Relaxed surfaces of Cs2HgCl4 (Pnma)

Miller indices refer to the conventional cell with roughly a = 9.7 Å, b = 7.5 Å, c = 13.3 Å. A slab's termination, or an adsorbate's site, needn't be the most stable one. Unless it was free, the lattice is the bulk crystal's, which may come from another functional.

A (001) slab (16 Cl, 8 Cs and 4 Hg atoms), relaxed in r2SCAN+rVV10:
28
Lattice="7.4316 0 0 0 9.8693 0 0 0 27.4514" pbc="T T F"
Cs 5.574 0.437 8.267
Cl 3.892 3.343 8.646
Cl 7.256 3.343 8.646
Cl 5.574 6.916 8.82
Cl 1.858 9.551 9.134
Hg 1.858 2.158 9.411
Cs 1.858 6.024 9.567
Hg 5.574 7.577 11.169
Cl 5.574 0.165 11.725
Cl 1.858 3.095 11.815
Cs 5.574 3.58 12.059
Cl 0.046 6.623 12.517
Cl 3.669 6.623 12.517
Cs 1.858 9.646 12.668
Cs 1.858 4.712 14.783
Cl 0.046 1.688 14.934
Cl 3.669 1.688 14.934
Cs 5.574 8.514 15.393
Cl 1.858 8.03 15.636
Cl 5.574 5.1 15.726
Hg 5.574 2.642 16.282
Cs 1.858 1.089 17.884
Hg 1.858 7.093 18.04
Cl 1.858 4.616 18.317
Cl 5.574 1.982 18.631
Cl 3.892 8.278 18.806
Cl 7.256 8.278 18.806
Cs 5.574 5.372 19.184

A (011) slab (32 Cl, 16 Cs and 8 Hg atoms), relaxed in r2SCAN+rVV10 with the first 28 atoms held:
56
Lattice="9.8693 0 0 0 15.0942 0 0 0 28.2994" pbc="T T F"
Cl 9.523 7.346 11.901
Cl 5.281 14.893 11.901
Hg 2.84 0.035 12.035
Cl 8.163 3.533 12.025
Cs 6.071 7.485 11.98
Hg 2.095 7.582 12.035
Cl 6.641 11.08 12.025
Cs 8.733 15.032 11.98
Cl 1.753 2.017 13.156
Cl 3.182 9.564 13.156
Cl 3.228 5.719 13.261
Cl 1.707 13.266 13.261
Cs 5.118 2.874 13.641
Cs 9.686 10.421 13.641
Cs 0.184 4.673 14.658
Cs 4.751 12.22 14.658
Cl 8.163 1.828 15.038
Cl 6.641 9.376 15.038
Cl 6.688 5.53 15.143
Cl 8.116 13.077 15.143
Cs 1.136 0.062 16.319
Cl 3.228 4.014 16.275
Hg 7.774 7.513 16.265
Cs 3.798 7.609 16.319
Cl 1.707 11.561 16.275
Hg 7.03 15.06 16.265
Cl 4.588 0.201 16.398
Cl 0.347 7.748 16.398
Cl 8.594 5.193 8.294
Cl 6.21 12.74 8.294
Cs 4.969 0.683 8.412
Cs 9.835 8.23 8.412
Cl 8.184 1.425 8.874
Cl 6.62 8.972 8.874
Hg 7.23 3.64 9.647
Hg 7.574 11.187 9.647
Cl 1.873 0.188 9.717
Cl 3.062 7.735 9.717
Cl 4.783 3.702 10.071
Cl 0.152 11.249 10.071
Cs 1.274 3.75 10.198
Cs 3.66 11.297 10.198
Cs 6.209 3.797 18.101
Cs 8.595 11.345 18.101
Cl 9.718 3.845 18.228
Cl 5.086 11.392 18.228
Cl 6.807 7.359 18.582
Cl 7.997 14.906 18.582
Hg 2.295 3.907 18.653
Hg 2.639 11.454 18.653
Cl 3.249 6.122 19.425
Cl 1.686 13.669 19.425
Cs 0.034 6.864 19.888
Cs 4.901 14.411 19.888
Cl 3.66 2.355 20.005
Cl 1.275 9.902 20.005

A (111) slab (32 Cl, 16 Cs and 8 Hg atoms), relaxed in r2SCAN+rVV10 with the first 18 atoms held:
56
Lattice="12.3544 0 0 4.4704 14.417 0 0 0 27.1847" pbc="T T F"
Cl 10.365 10.63 11.8
Cl 9.807 0.579 11.902
Cl 9.208 6.963 11.914
Cs 12.673 7.738 12.401
Cl 14.17 11.038 12.751
Cl 5.865 10.124 12.958
Cs 4.261 2.575 13.325
Cs 9.677 3.839 13.268
Cl 13.15 3.452 13.585
Cl 8.145 13.409 13.6
Cs 11.618 13.022 13.917
Cs 4.68 14.287 13.86
Cl 3.076 6.737 14.227
Cl 7.125 5.824 14.434
Cs 8.622 9.124 14.784
Cl 7.018 1.865 15.283
Cl 12.087 9.899 15.271
Cl 10.93 6.231 15.384
Cl 8.089 0.788 8.126
Cs 4.752 2.316 8.717
Cs 11.429 1.004 8.785
Cl 11.751 8.508 8.972
Cl 7.365 9.133 9.182
Cs 12.913 11.662 9.69
Cl 4.157 12.403 9.956
Cl 11.296 4.093 10.105
Cl 2.984 8.529 10.082
Hg 9.601 8.679 10.086
Cl 1.993 1.207 10.543
Hg 7.881 1.355 10.579
Cl 3.304 4.711 10.631
Cs 7.546 12.195 10.583
Cl 6.926 3.606 11.032
Cl 10.25 14.376 10.952
Hg 13.475 3.666 11.071
Cs 5.818 6.934 11.424
Hg 3.908 10.326 11.444
Hg 5.033 6.536 15.741
Cs 3.123 9.928 15.761
Hg 7.82 13.196 16.113
Cl 11.045 2.486 16.233
Cl 14.37 13.256 16.153
Hg 8.944 1.089 16.606
Cl 2.478 1.238 16.642
Cs 13.749 4.667 16.602
Cl 5.637 12.151 16.553
Hg 11.694 8.182 17.099
Cl 5.957 8.333 17.103
Cl 10 12.768 17.08
Cl 4.784 4.459 17.229
Cs 8.382 5.2 17.495
Cl 13.93 7.729 18.003
Cl 9.544 8.354 18.213
Cs 5.396 1.441 18.399
Cs 12.073 0.128 18.468
Cl 8.736 1.656 19.059

A (101) slab (32 Cl, 16 Cs and 8 Hg atoms), relaxed in r2SCAN+rVV10 with the first 26 atoms held:
56
Lattice="7.4316 0 0 0 16.4319 0 0 0 31.8701" pbc="T T F"
Cl 5.574 4.435 13.037
Hg 1.858 7.319 13.057
Cs 1.858 3.342 13.195
Cl 3.843 8.813 13.352
Cl 7.305 8.813 13.352
Cs 5.574 11.779 13.489
Cl 1.858 16.392 13.773
Hg 1.858 13.918 14.272
Cs 5.574 0.215 14.352
Cl 1.858 6.151 15.294
Cs 5.574 6.636 15.7
Cl 3.843 13.785 15.789
Cl 7.305 13.785 15.789
Cl 0.127 2.647 16.081
Cl 3.589 2.647 16.081
Cs 1.858 9.796 16.17
Cl 5.574 10.281 16.576
Cs 1.858 16.217 17.518
Hg 5.574 2.514 17.598
Cl 5.574 0.04 18.097
Cs 1.858 4.653 18.381
Cl 0.127 7.619 18.518
Cl 3.589 7.619 18.518
Cs 5.574 13.09 18.675
Hg 5.574 9.113 18.813
Cl 1.858 11.997 18.833
Cl 0.248 13.135 8.245
Cl 3.467 13.135 8.245
Cs 1.858 3.683 8.555
Cl 5.574 4.589 8.717
Hg 5.574 13.02 9.449
Cs 1.858 10.5 9.715
Cl 5.574 10.48 10.224
Cs 1.858 15.132 10.517
Cl 0.142 1.725 10.698
Cl 3.573 1.725 10.698
Hg 5.574 3.193 10.833
Cl 1.858 6.27 10.8
Cs 5.574 7.218 10.898
Cl 5.574 14.526 11.517
Cl 1.858 12.148 12.587
Cl 5.574 4.284 19.283
Cl 1.858 1.906 20.353
Cs 1.858 9.214 20.972
Hg 1.858 13.239 21.037
Cl 5.574 10.162 21.07
Cl 3.858 14.707 21.172
Cl 7.289 14.707 21.172
Cs 5.574 1.3 21.353
Cl 1.858 5.952 21.646
Cs 5.574 5.932 22.155
Hg 1.858 3.412 22.421
Cl 1.858 11.843 23.154
Cs 5.574 12.749 23.315
Cl 3.964 3.297 23.625
Cl 7.183 3.297 23.625

A (102) slab (32 Cl, 16 Cs and 8 Hg atoms), relaxed in r2SCAN+rVV10 with the first 16 atoms held:
56
Lattice="7.4316 0 0 0 23.7111 0 0 0 27.4827" pbc="T T F"
Hg 5.574 18.419 11.739
Cl 5.574 3.218 12.267
Cs 1.858 15.82 12.571
Cs 1.858 2.239 12.779
Cl 5.574 20.602 12.866
Cl 5.574 16.253 13.033
Cs 1.858 9.316 13.437
Cl 5.574 9.909 13.658
Cl 1.858 5.587 13.824
Cs 5.574 6.18 14.046
Cl 1.858 22.953 14.45
Cl 1.858 18.604 14.617
Cs 5.574 13.256 14.703
Cs 5.574 23.387 14.912
Cl 1.858 12.277 15.216
Hg 1.858 20.787 15.744
Cl 5.574 1.542 8.209
Cl 1.858 14.883 8.947
Cs 5.574 4.91 9.292
Cs 5.574 21.461 9.286
Cl 1.858 10.311 9.602
Cs 5.574 15.244 9.65
Cl 1.858 4.032 9.747
Hg 1.858 12.685 10.006
Cl 0.053 18.341 10.103
Cl 3.663 18.341 10.103
Cs 5.574 10.324 10.369
Hg 5.574 1.348 10.639
Cl 3.892 7.384 11.109
Cl 7.256 7.384 11.109
Hg 1.858 5.933 11.283
Cl 0.018 23.45 11.277
Cl 3.698 23.45 11.277
Cl 3.82 13.043 11.677
Cl 7.328 13.043 11.677
Cs 1.858 20.708 11.865
Cs 5.574 18.499 15.618
Cl 0.104 2.453 15.806
Cl 3.612 2.453 15.806
Hg 5.574 9.562 16.2
Cl 3.733 15.756 16.205
Cl 7.414 15.756 16.205
Cl 0.176 8.111 16.374
Cl 3.54 8.111 16.374
Hg 1.858 14.148 16.843
Cs 1.858 5.171 17.114
Cl 3.769 20.865 17.379
Cl 7.378 20.865 17.379
Hg 5.574 2.81 17.477
Cl 5.574 11.463 17.736
Cs 1.858 0.251 17.833
Cl 5.574 5.184 17.88
Cs 1.858 10.586 18.191
Cs 1.858 17.745 18.197
Cl 5.574 0.612 18.536
Cl 1.858 13.953 19.273
